Relaxed surfaces of ZnSnBi2 (I-42d)

Miller indices refer to the conventional cell with roughly a = 6.6 Å, c = 13.3 Å. A slab's termination, or an adsorbate's site, needn't be the most stable one. Unless it was free, the lattice is the bulk crystal's, which may come from another functional.

A (101) slab (24 Bi, 12 Sn and 12 Zn atoms), relaxed in r2SCAN+rVV10 with the first 26 atoms held:
48
Lattice="7.9639 0 0 -2.7154 11.8173 0 0 0 31.8376" pbc="T T F"
Sn 3.982 5.306 11.574
Sn -1.358 11.214 11.574
Bi -0.051 1.791 12.462
Bi 2.573 7.7 12.462
Zn 5.34 1.166 13.023
Zn 0 7.074 13.023
Bi 3.931 3.361 13.747
Bi -1.409 9.269 13.747
Zn 1.358 2.934 14.471
Zn 3.982 8.843 14.471
Bi 0.097 5.263 15.032
Bi 2.721 11.171 15.032
Sn 5.34 4.703 15.919
Sn 0 10.611 15.919
Bi 1.454 1.322 16.643
Bi 4.079 7.23 16.643
Sn 6.697 0.563 17.367
Sn 1.358 6.471 17.367
Bi 5.289 2.957 18.254
Bi -0.051 8.865 18.254
Zn 2.715 2.331 18.815
Zn 5.34 8.24 18.815
Bi 1.307 4.526 19.539
Bi 3.931 10.435 19.539
Zn 6.697 4.1 20.263
Zn 1.358 10.008 20.263
Bi 6.693 2.734 7.639
Bi 1.868 7.367 7.898
Zn 7.558 0.364 8.292
Zn -0.549 7.732 8.947
Zn 4.468 2.202 9.053
Bi 2.644 4.453 9.112
Bi 5.504 9.8 9.244
Sn 2.658 9.256 10.008
Sn 0.034 3.549 10.129
Bi 4.094 0.122 10.777
Bi -1.276 6.031 10.894
Bi 2.811 0.488 20.802
Bi 5.5 6.489 20.898
Sn 0.083 0.034 21.712
Sn 2.724 5.894 21.668
Bi 1.115 8.268 22.321
Sn 4.101 2.364 22.59
Bi 7.154 2.709 22.613
Zn 3.245 9.24 23.517
Sn -1.447 7.34 23.593
Bi 1.972 3.926 23.735
Bi 5.597 10.182 24.118

A (101) slab (12 Bi, 6 Sn and 6 Zn atoms), relaxed in r2SCAN+rVV10 with the first 12 atoms held:
24
Lattice="6.4652 0 0 -3.2326 7.2783 0 0 0 31.1135" pbc="T T F"
Bi 1.616 6.505 11.738
Zn 3.233 4.407 12.298
Bi 1.798 2.228 13.023
Zn 3.233 0.05 13.747
Bi -1.616 5.231 14.308
Sn 0 2.971 15.195
Bi 4.667 0.793 15.919
Sn 3.233 5.892 16.643
Bi 1.616 3.633 17.53
Zn 3.233 1.535 18.091
Bi -1.434 6.635 18.815
Zn 0 4.457 19.539
Bi 2.186 5.681 7.294
Zn 2.688 3.231 8.307
Bi 1.379 0.62 8.374
Sn 0.097 5.875 9.327
Bi 4.733 3.635 10.118
Sn 0.039 1.432 10.832
Bi 4.73 2.437 20.157
Sn 0.002 0.23 20.947
Bi 1.707 5.065 21.566
Sn 3.554 3.064 22.841
Zn -0.091 6.525 22.817
Bi 1.358 1.062 23.406

A (211) slab (16 Bi, 8 Sn and 8 Zn atoms), relaxed in r2SCAN+rVV10 with the first 12 atoms held:
32
Lattice="7.9639 0 0 0.0911 12.1249 0 0 0 25.5573" pbc="T T F"
Zn 6.697 6.072 10.758
Bi 4.124 6.89 10.952
Zn 5.34 1.743 11.464
Bi 2.767 2.464 11.897
Sn 4.073 9.539 12.17
Bi 1.352 10.455 12.682
Sn 2.715 5.21 12.876
Bi 7.958 6.223 13.149
Zn 1.358 0.882 13.581
Bi 6.748 1.699 13.775
Zn 0.091 8.678 14.287
Bi 5.482 9.398 14.719
Bi 2.506 4.353 7.543
Bi 1.183 12.014 7.928
Sn 4.586 2.454 8.117
Zn 3.75 12.027 8.573
Bi 7.699 7.616 8.749
Zn 2.091 6.491 9.202
Sn 1.255 2.448 9.361
Bi 6.579 3.559 9.859
Sn 0.242 10.169 10.001
Bi 5.519 11.341 10.425
Sn 6.683 4.308 15.051
Bi 3.921 5.395 15.536
Sn 5.492 0.023 15.713
Bi 2.83 1.15 15.896
Zn 3.399 8.138 15.874
Zn 2.113 3.671 16.626
Bi 0.999 8.545 16.933
Sn 1.21 11.375 17.115
Bi 7.663 3.753 17.766
Bi 6.885 0.815 18.194

A (110) slab (12 Bi, 6 Sn and 6 Zn atoms), relaxed in r2SCAN+rVV10:
24
Lattice="7.9639 0 0 -2.7154 7.4867 0 0 0 26.1465" pbc="T T F"
Bi 3.908 2.893 6.977
Bi -1.525 6.537 7.167
Sn 3.73 0.218 7.921
Zn 6.187 3.932 7.971
Zn 2.866 3.519 9.393
Bi 0.172 2.926 9.552
Sn 0.038 0.001 9.672
Bi 2.62 6.256 9.815
Bi 4.008 2.69 11.731
Zn 1.331 7.468 11.914
Sn -1.229 3.724 11.986
Bi -1.242 6.648 12.076
Bi 2.74 6.648 14.071
Sn 2.753 3.724 14.161
Zn -2.651 7.468 14.232
Bi 0.026 2.69 14.416
Bi -1.362 6.256 16.331
Sn 4.02 0.001 16.475
Bi 4.154 2.926 16.594
Zn -1.116 3.519 16.754
Sn 7.712 0.218 18.225
Zn 2.205 3.932 18.176
Bi 2.457 6.537 18.98
Bi -0.074 2.893 19.17

A (116) slab (24 Bi, 12 Sn and 12 Zn atoms), relaxed in r2SCAN+rVV10 with the first 16 atoms held:
48
Lattice="9.1432 0 0 0 15.1861 0 0 0 24.8215" pbc="T T F"
Zn 0 5.6 11.156
Sn 4.572 5.6 11.156
Zn 2.286 13.193 11.156
Sn 6.857 13.193 11.156
Bi 6.729 0.888 11.592
Bi 4.7 8.481 11.592
Bi 2.415 0.655 11.702
Bi 9.014 8.249 11.702
Sn 0 1.472 13.119
Zn 4.572 1.472 13.119
Sn 2.286 9.065 13.119
Zn 6.857 9.065 13.119
Bi 0.129 4.352 13.555
Bi 2.157 11.946 13.555
Bi 4.443 4.12 13.665
Bi 6.986 11.713 13.665
Bi 9.101 1.814 7.375
Bi 2.328 9.407 7.375
Bi 4.633 1.833 7.535
Bi 6.796 9.426 7.535
Sn 5.757 6.82 7.959
Sn 5.672 14.413 7.959
Zn 3.061 6.957 8.054
Zn 8.368 14.55 8.054
Zn 6.98 2.018 9.071
Sn 2.225 2.057 9.142
Zn 4.449 9.611 9.071
Sn 0.061 9.65 9.142
Bi 6.988 4.772 9.698
Bi 2.146 4.965 9.654
Bi 4.441 12.365 9.698
Bi 0.14 12.558 9.654
Zn 2.218 4.529 15.213
Sn 6.911 4.873 15.16
Zn 0.068 12.122 15.213
Sn 4.518 12.466 15.16
Bi 2.484 7.324 15.515
Bi 8.945 14.917 15.515
Bi 4.718 0.256 15.585
Bi 6.711 7.849 15.585
Sn 2.1 1.184 16.482
Zn 7.062 1.377 16.545
Sn 0.185 8.777 16.482
Zn 4.367 8.97 16.545
Bi 1.477 3.682 17.716
Bi 0.809 11.275 17.716
Bi 7.578 3.688 17.766
Bi 3.851 11.281 17.766

A (112) slab (12 Bi, 6 Sn and 6 Zn atoms), relaxed in r2SCAN+rVV10 with the first 8 atoms held:
24
Lattice="7.9639 0 0 0 9.1432 0 0 0 22.9879" pbc="T T F"
Bi 5.436 4.443 10.973
Bi 1.454 6.986 10.973
Bi 5.289 0.129 11.184
Bi 1.307 2.157 11.184
Zn 2.715 0 12.015
Zn 6.697 2.286 12.015
Sn 2.715 4.572 12.015
Sn 6.697 6.857 12.015
Bi 0.242 0.075 6.966
Bi 4.223 2.211 6.966
Bi 0.21 4.831 7.982
Bi 4.192 6.598 7.982
Zn 5.555 4.209 8.193
Zn 1.573 7.22 8.193
Sn 1.615 2.307 8.286
Sn 5.597 9.122 8.286
Bi 2.484 0.108 14.698
Bi 6.466 2.178 14.698
Bi 2.575 4.6 14.924
Bi 6.557 6.829 14.924
Zn 7.842 4.451 15.03
Zn 3.86 6.978 15.03
Sn 7.904 0.041 16.178
Sn 3.922 2.245 16.178

A (213) slab (20 Bi, 10 Sn and 10 Zn atoms), relaxed in r2SCAN+rVV10 with the first 14 atoms held:
40
Lattice="7.9639 0 0 2.6243 14.2164 0 0 0 26.1287" pbc="T T F"
Sn 5.34 7.835 11.074
Bi 7.913 12.588 11.511
Sn 9.322 10.04 11.676
Bi 1.307 0.328 12.045
Zn 5.34 12.245 12.278
Bi 5.436 2.589 12.443
Zn 6.697 0.234 12.88
Bi 1.454 5.042 13.113
Sn 2.715 2.439 13.482
Bi 5.289 7.192 13.918
Sn 6.697 4.644 14.084
Bi 9.27 9.149 14.452
Zn 2.715 6.849 14.686
Bi 5.436 11.409 14.851
Bi 6.614 11.666 6.831
Bi 2.648 13.746 7.483
Bi 4.085 1.805 8.23
Zn 4.35 11.81 8.301
Zn 7.384 9.753 8.398
Sn 7.976 13.431 8.724
Bi 4.111 6.074 9.138
Sn 1.412 1.33 9.311
Bi 7.835 3.778 9.708
Zn 5.072 3.681 9.942
Bi 8.122 7.876 10.111
Zn 1.83 5.496 10.371
Bi 4.076 10.471 10.665
Zn 6.679 9.032 15.376
Bi 9.153 13.808 15.513
Sn 2.688 11.303 15.848
Bi 2.809 1.577 16.291
Zn 8.081 1.574 16.459
Bi 6.886 3.961 16.914
Zn 4.224 3.743 17.04
Sn 6.639 13.129 16.988
Bi 2.759 5.978 17.273
Sn 4.203 8.425 18.019
Bi 7.251 8.735 18.037
Bi 2.067 10.321 18.549
Sn 8.161 5.973 18.75

A (103) slab (12 Bi, 6 Sn and 6 Zn atoms), relaxed in r2SCAN+rVV10 with the first 10 atoms held:
24
Lattice="6.4652 0 0 -3.2326 11.6864 0 0 0 24.9335" pbc="T T F"
Sn 0 9.004 10.488
Bi -1.616 11.406 10.838
Zn 3.233 1.819 11.39
Bi 1.798 4.07 11.841
Zn 3.233 6.321 12.292
Bi 1.616 8.421 12.845
Sn 3.233 10.823 13.194
Bi 4.667 1.388 13.645
Sn 0 3.639 14.096
Bi -1.616 6.041 14.445
Bi 2.11 4.232 7.644
Bi 1.254 9.122 7.862
Zn 2.538 6.78 8.391
Bi 4.271 2.389 8.924
Zn 3.029 10.488 9.155
Sn -0.091 4.331 9.621
Bi -1.747 6.729 10.063
Zn 0.023 8.162 15.065
Zn 2.743 1.091 15.524
Bi -1.668 10.286 15.629
Sn 2.806 5.513 16.39
Sn 1.908 10.153 16.51
Bi 1.299 3.053 16.681
Bi 1.154 7.52 17.544

A (001) slab (16 Bi, 8 Sn and 8 Zn atoms), relaxed in r2SCAN+rVV10 with the first 16 atoms held:
32
Lattice="9.1432 0 0 0 9.1432 0 0 0 25.8719" pbc="T T F"
Bi 4.443 2.157 10.491
Bi 0.129 2.415 10.491
Bi 9.014 6.729 10.491
Bi 4.7 6.986 10.491
Sn 0 0 12.121
Zn 4.572 0 12.121
Zn 0 4.572 12.121
Sn 4.572 4.572 12.121
Bi 6.729 0.129 13.751
Bi 6.986 4.443 13.751
Bi 2.157 4.7 13.751
Bi 2.415 9.014 13.751
Sn 2.286 2.286 15.381
Zn 6.857 2.286 15.381
Zn 2.286 6.857 15.381
Sn 6.857 6.857 15.381
Bi 6.069 4.116 6.942
Bi 3.004 4.273 7.099
Bi 1.621 9.038 7.247
Bi 7.883 8.428 8.006
Zn 2.276 2.17 8.738
Zn 6.565 5.969 8.804
Sn 2.353 6.628 8.797
Sn 6.87 2.028 8.914
Bi 4.683 2.091 17.002
Bi 9.103 1.823 17.116
Bi 0.123 6.825 17.138
Bi 4.428 6.959 17.07
Sn 7.917 4.324 17.76
Zn 5.24 4.551 17.777
Zn 7.439 8.762 18.008
Sn 5.021 9.088 19.053

A (102) slab (20 Bi, 10 Sn and 10 Zn atoms), relaxed in r2SCAN+rVV10:
40
Lattice="6.4652 0 0 0 18.3655 0 0 0 23.901" pbc="T T F"
Bi 1.562 9.156 6.98
Bi 1.493 13.682 7.029
Bi 1.5 4.524 7.122
Bi 1.481 18.316 7.2
Zn 2.739 6.873 7.763
Zn 2.774 11.411 7.814
Sn 3.006 2.237 8.038
Sn 2.912 15.924 7.997
Bi 5.016 11.671 9.347
Sn 0.149 9.22 9.481
Zn 0.364 13.739 9.506
Bi 4.774 6.935 9.554
Zn 0.209 18.265 9.646
Sn 0.088 4.621 9.687
Bi 5.188 15.978 9.773
Bi 5.075 2.105 10.002
Zn 3.299 6.964 11.812
Sn 3.411 11.53 11.79
Bi 1.701 0.077 11.925
Bi 1.934 4.611 11.951
Bi 1.701 9.146 11.976
Bi 1.557 13.794 11.951
Zn 3.299 2.258 12.089
Sn 3.411 16.058 12.111
Bi 5.075 7.117 13.899
Bi 5.188 11.609 14.128
Sn 0.088 4.602 14.214
Bi 4.774 2.287 14.347
Zn 0.209 9.323 14.255
Sn 0.149 0.002 14.42
Zn 0.364 13.849 14.395
Bi 5.016 15.917 14.554
Sn 3.006 6.985 15.863
Sn 2.912 11.664 15.904
Zn 2.739 2.35 16.138
Zn 2.774 16.177 16.087
Bi 1.481 9.272 16.701
Bi 1.5 4.698 16.779
Bi 1.562 0.066 16.921
Bi 1.493 13.906 16.872

A (100) slab (16 Bi, 8 Sn and 8 Zn atoms), relaxed in r2SCAN+rVV10 with the first 12 atoms held:
32
Lattice="6.4652 0 0 0 13.0422 0 0 0 27.3904" pbc="T T F"
Bi 4.849 8.151 11.897
Bi 1.798 4.891 12.079
Bi 1.434 11.412 12.079
Bi 4.849 1.63 12.261
Zn 0 0 13.695
Zn 3.233 3.261 13.695
Sn 0 6.521 13.695
Sn 3.233 9.782 13.695
Bi 1.616 1.63 15.129
Bi 4.667 4.891 15.311
Bi 5.031 11.412 15.311
Bi 1.616 8.151 15.494
Zn 0.183 0.084 8.529
Bi 4.858 11.219 8.645
Bi 2.034 1.949 8.669
Bi 2.326 8.755 8.749
Bi 4.835 4.955 8.784
Sn 0.432 6.891 9.453
Zn 0.102 9.818 10.296
Zn 3.208 6.545 10.373
Sn 3.326 12.981 10.438
Sn 0.034 3.202 10.465
Sn 3.267 0.058 16.925
Sn 0.093 3.322 16.952
Zn 6.441 9.758 17.017
Zn 3.335 6.485 17.094
Sn 3.665 9.411 17.938
Bi 5.559 7.548 18.641
Bi 1.602 11.347 18.606
Bi 5.267 1.312 18.722
Bi 1.625 5.084 18.745
Zn 3.416 3.176 18.861

A (114) slab (16 Bi, 8 Sn and 8 Zn atoms), relaxed in r2SCAN+rVV10 with the first 16 atoms held:
32
Lattice="9.1432 0 0 4.5716 11.2304 0 0 0 23.9004" pbc="T T F"
Bi 4.7 2.912 9.885
Zn 0 0 9.959
Sn 4.572 0 9.959
Bi 9.014 2.703 10.034
Bi 11.3 6.667 11.212
Sn 2.286 3.754 11.287
Zn 6.857 3.754 11.287
Bi 6.986 6.457 11.361
Bi 4.7 10.421 12.539
Sn 4.572 7.508 12.614
Zn 9.143 7.508 12.614
Bi 9.014 10.211 12.689
Zn 2.286 0.032 13.941
Sn 6.857 0.032 13.941
Bi 6.729 2.945 13.866
Bi 2.415 2.735 14.016
Bi 4.545 6.862 6.929
Bi 9.048 6.927 7.128
Sn 10.127 4.407 7.888
Zn 3.682 4.571 7.979
Bi 6.754 10.533 8.421
Zn 11.475 7.171 8.486
Sn 6.69 7.635 8.726
Bi 11.581 9.809 9.206
Zn 4.556 4.013 14.8
Bi 9.279 6.615 15.211
Bi 4.333 6.572 15.399
Sn 9.111 3.523 15.652
Sn 6.806 7.981 15.941
Zn 11.352 8.213 15.984
Bi 6.059 10.663 16.558
Bi 12.139 10.644 16.726

A (111) slab (20 Bi, 10 Sn and 10 Zn atoms), relaxed in r2SCAN+rVV10 with the first 16 atoms held:
40
Lattice="9.1432 0 0 -4.5716 13.8202 0 0 0 24.8278" pbc="T T F"
Bi 2.157 6.17 10.466
Bi 6.986 6.085 10.709
Zn 0 7.666 11.126
Sn 4.572 7.666 11.126
Bi 4.7 2.337 11.544
Bi -0.129 2.252 11.787
Sn 2.286 3.833 12.205
Zn 6.857 3.833 12.205
Bi -2.415 12.324 12.623
Bi 2.415 12.239 12.866
Zn 0 0 13.284
Sn 4.572 0 13.284
Bi 0.129 8.491 13.701
Bi 4.443 8.406 13.944
Sn -2.286 9.987 14.362
Zn 2.286 9.987 14.362
Bi 4.505 3.585 7.003
Bi 0.122 3.64 7.106
Bi 2.415 13.651 8.104
Sn 6.804 4.665 8.217
Zn 2.374 4.569 8.306
Zn 5.045 1.596 8.812
Sn 0.136 1.416 9.004
Bi 2.747 0.105 9.151
Bi 4.625 9.867 9.173
Bi -0.113 9.998 9.865
Zn -2.438 11.401 10.032
Sn 2.366 11.505 10.07
Bi 6.914 4.42 14.85
Zn 4.684 5.884 14.857
Bi 2.301 4.608 15.045
Sn -0.093 6.282 15.663
Bi -0.115 0.868 15.869
Zn 2.299 2.036 15.906
Bi 4.573 0.652 16.117
Zn 0.041 11.846 16.795
Sn 4.464 11.99 16.876
Sn 6.778 2.431 17.053
Bi 2.216 10.266 17.109
Bi -2.251 10.416 17.229

A (105) slab (40 Bi, 20 Sn and 20 Zn atoms), relaxed in r2SCAN+rVV10 with the first 30 atoms held:
80
Lattice="12.9304 0 0 -3.2326 17.4289 0 0 0 26.5549" pbc="T T F"
Zn 3.233 12.095 11.161
Zn 9.698 12.095 11.161
Bi 4.849 6.82 11.531
Bi 11.314 6.82 11.531
Sn 3.233 1.882 11.766
Sn 9.698 1.882 11.766
Bi 1.798 14.204 12.068
Bi 8.264 14.204 12.068
Sn 0 9.098 12.37
Sn 6.465 9.098 12.37
Bi 1.616 4.16 12.605
Bi 8.081 4.16 12.605
Zn 3.233 16.313 12.975
Zn 9.698 16.313 12.975
Bi -1.798 11.206 13.277
Bi 4.667 11.206 13.277
Zn 3.233 6.1 13.58
Zn 9.698 6.1 13.58
Bi 4.849 0.824 13.95
Bi 11.314 0.824 13.95
Sn 0 13.315 14.185
Sn 6.465 13.315 14.185
Bi 1.798 8.209 14.487
Bi 8.264 8.209 14.487
Sn 0 3.102 14.789
Sn 6.465 3.102 14.789
Bi -1.616 15.593 15.024
Bi 4.849 15.593 15.024
Zn 3.233 10.317 15.394
Zn 9.698 10.317 15.394
Bi -1.16 8.191 7.311
Bi 8.617 15.196 7.872
Bi 2.157 15.298 7.932
Bi 7.759 5.848 8.207
Bi 1.32 6.48 8.227
Sn 8.573 3.106 8.51
Zn -0.797 10.613 8.46
Sn 1.767 3.483 8.667
Bi 4.366 13.152 8.872
Bi -2.032 13.12 8.973
Zn 12.331 0.155 9.062
Zn 5.884 0.282 9.099
Zn 5.226 10.289 9.179
Sn 9.641 7.78 9.326
Bi 4.771 2.826 9.48
Bi 11.413 2.751 9.473
Sn 3.305 8.375 9.49
Sn 0.011 15.018 9.923
Sn 6.461 14.951 9.907
Bi 7.941 10.197 10.061
Bi 1.352 10.44 10.225
Zn 6.501 4.825 10.433
Zn 0.124 5.018 10.436
Bi -1.758 17.204 10.821
Bi 4.724 17.179 10.839
Bi 4.742 5.234 15.719
Bi 11.147 5.204 15.728
Zn 9.719 0.175 16.13
Zn 0.133 17.392 16.114
Bi 1.351 11.97 16.331
Bi 7.938 12.208 16.492
Sn -0.003 7.399 16.627
Sn 6.467 7.456 16.647
Bi 1.728 2.208 17.059
Bi 7.976 2.17 17.103
Sn 3.313 14.029 17.064
Sn 9.638 14.62 17.22
Zn 2.666 4.79 17.449
Zn 5.229 12.119 17.396
Zn 9.066 4.743 17.493
Bi 10.883 9.285 17.587
Bi 4.38 9.27 17.678
Sn 4.993 1.485 17.927
Sn 11.801 1.849 18.022
Zn -0.801 11.792 18.096
Bi 1.318 15.921 18.318
Bi 7.752 16.54 18.342
Bi 2.144 7.166 18.629
Bi 8.614 7.165 18.675
Bi -1.167 14.218 19.239
